Relaxed surfaces of Hf5N2 (R-3m)

Miller indices refer to the conventional cell with roughly a = 3.2 Å, c = 38.9 Å. A slab's termination, or an adsorbate's site, needn't be the most stable one. Unless it was free, the lattice is the bulk crystal's, which may come from another functional.

A (10-17) slab (25 Hf and 10 N atoms), relaxed in r2SCAN:
35
Lattice="3.2071 0 0 -1.6036 14.4921 0 0 0 25.5993" pbc="T T F"
Hf 1.604 11.045 7.626
N 0 12.575 7.724
Hf 1.604 2.42 7.77
N 0 3.916 7.885
Hf 0 8.315 7.938
Hf 1.604 14.076 8.054
Hf 1.604 5.452 8.223
Hf 0 12.214 10.037
Hf 0 3.609 10.189
N 1.604 13.818 10.236
Hf 1.604 9.483 10.279
N 1.604 5.208 10.403
Hf 1.604 0.918 10.454
Hf 0 6.793 10.633
Hf 1.604 13.513 12.47
Hf 1.604 4.899 12.634
N 1.604 0.588 12.708
Hf 0 10.766 12.8
N 0 6.452 12.892
Hf 0 2.141 12.965
Hf 1.604 8.019 13.129
Hf 1.604 0.246 14.966
Hf 0 6.122 15.145
N 0 1.832 15.197
Hf 1.604 12.049 15.32
Hf 1.604 3.431 15.41
N 1.604 7.714 15.364
Hf 0 9.318 15.562
Hf 0 1.588 17.376
Hf 1.604 7.456 17.546
N 1.604 3.123 17.715
Hf 0 13.217 17.661
Hf 0 4.62 17.83
N 0 8.957 17.875
Hf 1.604 10.487 17.973

A (0001) slab (5 Hf and 2 N atoms), relaxed in r2SCAN with the first 2 atoms held:
7
Lattice="3.2071 0 0 -1.6036 2.7775 0 0 0 25.3702" pbc="T T F"
N 1.604 0.926 11.397
Hf 0 0 12.69
Hf 0 0 7.576
Hf 0 1.852 10.071
Hf 0 1.852 15.287
N 1.604 0.926 16.57
Hf 0 0 17.818

A (1 0 -1 10) slab (50 Hf and 20 N atoms), relaxed in r2SCAN:
70
Lattice="3.2071 0 0 0 31.8582 0 0 0 26.3008" pbc="T T F"
Hf 0 0.273 7.871
N 0 27.746 8.23
N 0 11.624 8.258
Hf 1.604 26.248 8.288
Hf 1.604 10.123 8.379
Hf 1.604 13.198 8.437
Hf 1.604 29.375 8.383
N 1.604 21.81 8.826
Hf 0 23.372 8.92
N 1.604 5.751 9.04
Hf 0 20.282 8.964
Hf 0 7.302 9.117
Hf 0 4.232 9.156
Hf 1.604 17.529 9.719
Hf 1.604 1.631 10.019
Hf 0 14.865 10.542
Hf 0 11.654 10.586
N 1.604 13.257 10.56
Hf 0 27.704 10.553
N 1.604 29.311 10.568
Hf 0 30.901 10.645
N 0 23.427 11.097
Hf 1.604 25.044 11.111
Hf 1.604 21.797 11.157
N 0 7.41 11.305
Hf 1.604 9.012 11.271
Hf 1.604 5.797 11.379
Hf 0 19.125 11.825
Hf 0 3.23 12.167
Hf 1.604 16.547 12.706
Hf 1.604 13.342 12.776
N 0 14.938 12.773
Hf 1.604 0.562 12.946
Hf 1.604 29.266 12.853
N 0 30.845 12.918
Hf 0 23.438 13.354
N 1.604 25.013 13.383
Hf 0 26.593 13.448
N 1.604 9.063 13.528
Hf 0 10.659 13.524
Hf 0 7.453 13.595
Hf 1.604 20.771 14.134
Hf 1.604 4.876 14.476
Hf 0 18.204 14.922
Hf 0 14.989 15.029
N 1.604 16.591 14.995
Hf 0 2.204 15.144
N 1.604 0.573 15.204
Hf 0 30.815 15.19
N 0 10.744 15.74
Hf 1.604 12.347 15.715
Hf 1.604 24.957 15.656
N 0 26.548 15.732
Hf 1.604 28.155 15.748
Hf 1.604 9.136 15.759
Hf 0 22.37 16.282
Hf 0 6.471 16.582
Hf 1.604 19.769 17.144
Hf 1.604 16.698 17.184
Hf 1.604 3.718 17.337
N 0 18.25 17.261
Hf 1.604 0.629 17.38
N 0 2.19 17.475
Hf 0 10.803 17.864
Hf 0 13.878 17.922
Hf 0 26.484 17.918
N 1.604 12.377 18.042
Hf 0 29.611 18.012
N 1.604 28.113 18.071
Hf 1.604 23.728 18.429

A (10-14) slab (40 Hf and 16 N atoms), relaxed in r2SCAN:
56
Lattice="3.2071 0 0 0 26.9619 0 0 0 25.6825" pbc="T T F"
Hf 0 0.218 7.669
Hf 1.604 2.772 7.792
Hf 1.604 16.197 7.991
N 0 4.265 8.194
N 0 17.622 8.232
Hf 1.604 5.661 8.811
Hf 1.604 19.086 8.831
Hf 0 8.48 9.024
Hf 0 21.893 9.015
N 1.604 9.931 9.414
N 1.604 23.319 9.409
Hf 0 24.86 9.877
Hf 0 11.369 10.023
Hf 1.604 0.702 10.111
Hf 1.604 14.263 10.34
Hf 0 3.45 10.398
Hf 0 16.938 10.5
N 1.604 4.991 10.898
N 1.604 18.481 10.96
Hf 0 6.511 11.405
Hf 0 19.99 11.43
Hf 1.604 9.2 11.629
Hf 1.604 22.696 11.601
N 0 24.217 12.046
N 0 10.742 12.11
Hf 1.604 12.241 12.62
Hf 1.604 25.693 12.563
Hf 0 1.544 12.827
Hf 0 14.989 12.856
Hf 1.604 4.292 13.063
Hf 1.604 17.802 13.119
N 0 5.79 13.573
N 0 19.278 13.636
Hf 1.604 7.333 14.054
Hf 1.604 20.799 14.082
Hf 0 10.022 14.277
Hf 0 23.505 14.253
N 1.604 25.014 14.723
N 1.604 11.542 14.785
Hf 0 26.557 15.182
Hf 1.604 2.27 15.342
Hf 0 13.083 15.285
Hf 1.604 15.831 15.571
Hf 0 5.164 15.66
Hf 0 18.635 15.805
N 1.604 6.602 16.269
N 1.604 20.176 16.273
Hf 0 8.053 16.658
Hf 0 21.602 16.668
Hf 1.604 10.872 16.871
Hf 1.604 24.409 16.851
N 0 12.268 17.488
N 0 25.872 17.45
Hf 1.604 0.336 17.692
Hf 1.604 13.761 17.89
Hf 0 16.315 18.014
